Relaxed surfaces of Ga4Rh2Cu (R3m)

Miller indices refer to the conventional cell with roughly a = 4.2 Å, c = 20.3 Å. A slab's termination, or an adsorbate's site, needn't be the most stable one. Unless it was free, the lattice is the bulk crystal's, which may come from another functional.

A (01-15) slab (4 Cu, 16 Ga and 8 Rh atoms), relaxed in r2SCAN with the first 12 atoms held:
28
Lattice="4.1865 0 0 2.0933 9.0782 0 0 0 24.3232" pbc="T T F"
Rh 4.187 5.682 10.106
Ga 2.093 4.427 10.605
Rh 4.187 2.735 10.716
Ga 2.093 1.372 11.119
Cu 4.187 0.023 11.536
Ga 4.187 7.517 11.742
Ga 4.187 4.827 12.582
Rh 2.093 3.269 12.811
Ga 4.187 2.014 13.311
Rh 2.093 0.322 13.421
Ga 2.093 8.037 13.825
Cu 4.187 6.688 14.241
Ga 2.092 0.226 7.55
Ga 4.185 6.55 7.621
Rh 2.092 7.995 7.598
Rh 2.093 5.164 8.164
Ga 4.186 3.792 8.252
Cu 2.092 2.501 8.793
Ga 4.185 0.937 8.997
Ga 2.093 7.187 9.908
Ga 2.093 5.166 14.384
Ga 2.094 2.321 15.312
Rh 4.187 0.841 15.522
Rh 2.094 7.01 16.058
Ga 4.187 8.604 16.19
Ga 4.187 3.007 16.796
Cu 2.094 4.439 16.768
Ga 4.187 5.84 16.821

A (11-20) slab (5 Cu, 20 Ga and 10 Rh atoms), relaxed in r2SCAN:
35
Lattice="7.1932 0 0 -2.4366 6.8296 0 0 0 22.713" pbc="T T F"
Ga 2.526 0.9 7.024
Ga 0.019 2.575 7.025
Ga 2.565 6.004 7.097
Ga 4.932 4.233 7.182
Cu 0.126 5.173 7.181
Rh 4.889 1.701 7.254
Rh 2.368 3.426 7.282
Ga 6.197 0.94 9.215
Ga -1.241 6.013 9.163
Cu 1.38 1.76 9.276
Ga 3.837 2.659 9.258
Ga 1.233 4.307 9.267
Rh 3.646 5.171 9.302
Rh 1.139 6.827 9.337
Ga 2.439 0.89 11.357
Rh 4.849 1.787 11.357
Ga -0.023 2.561 11.357
Rh 2.353 3.42 11.357
Ga 4.997 4.38 11.357
Cu 0.162 5.189 11.357
Ga 2.683 6.131 11.357
Cu 1.38 1.76 13.437
Ga 1.233 4.307 13.446
Rh 3.646 5.171 13.411
Rh 1.139 6.827 13.376
Ga 6.197 0.94 13.498
Ga 3.837 2.659 13.455
Ga -1.241 6.013 13.55
Rh 2.368 3.426 15.431
Rh 4.889 1.701 15.459
Ga 4.932 4.233 15.531
Cu 0.126 5.173 15.532
Ga 2.565 6.004 15.616
Ga 2.526 0.9 15.689
Ga 0.019 2.575 15.688

A (01-12) slab (4 Cu, 16 Ga and 8 Rh atoms), relaxed in r2SCAN with the first 12 atoms held:
28
Lattice="4.1865 0 0 0 7.1932 0 0 0 27.9439" pbc="T T F"
Rh 0 2.415 11.384
Cu 2.093 6.121 11.423
Ga 0 4.73 12.21
Ga 2.093 1.44 12.319
Rh 0 7.107 13.058
Ga 2.093 5.995 13.944
Ga 0 2.554 14
Rh 2.093 1.197 14.799
Cu 0 4.902 14.838
Ga 2.093 3.512 15.625
Ga 0 0.222 15.734
Rh 2.093 5.888 16.472
Ga 0 4.842 7.604
Cu 0 0.08 8.146
Rh 2.093 3.643 8.158
Ga 2.093 6.083 8.531
Ga 0 2.437 8.792
Rh 2.093 1.111 9.639
Ga 0 0.033 10.573
Ga 2.093 3.756 10.613
Ga 0 4.766 17.347
Ga 2.093 1.294 17.448
Cu 2.093 3.665 18.18
Rh 0 7.14 18.226
Ga 0 2.25 19.053
Ga 2.093 6.234 19.253
Rh 0 4.568 19.795
Ga 2.093 4.07 20.874

A (01-18) slab (5 Cu, 20 Ga and 10 Rh atoms), relaxed in r2SCAN with the first 7 atoms held:
35
Lattice="4.1865 0 0 0 11.8058 0 0 0 22.9432" pbc="T T F"
Ga 2.093 7.265 11.345
Rh 0 11.682 11.331
Rh 0 2.885 11.413
Ga 2.093 10.262 11.411
Ga 2.093 4.454 11.546
Cu 0 8.854 11.508
Ga 2.093 1.549 11.612
Ga 2.093 1.239 7.127
Ga 2.093 4.373 7.109
Ga 2.093 7.331 7.208
Rh 0 5.774 7.33
Cu 0 3.006 7.367
Rh 0 8.733 7.383
Ga 2.093 10.276 7.394
Ga 0 1.418 9.231
Ga 0 10.293 9.226
Rh 2.093 2.874 9.35
Rh 2.093 5.835 9.386
Ga 0 7.374 9.442
Cu 2.093 0.057 9.492
Ga 0 4.471 9.48
Rh 2.093 8.745 13.341
Ga 0 4.389 13.367
Ga 0 7.314 13.489
Ga 0 1.479 13.63
Cu 2.093 5.924 13.573
Rh 2.093 11.738 13.551
Ga 0 10.402 13.772
Ga 2.093 1.744 15.298
Rh 0 5.77 15.424
Rh 0 8.663 15.523
Cu 0 3.131 15.557
Ga 2.093 10.082 15.651
Ga 2.093 4.47 15.928
Ga 2.093 7.239 15.955
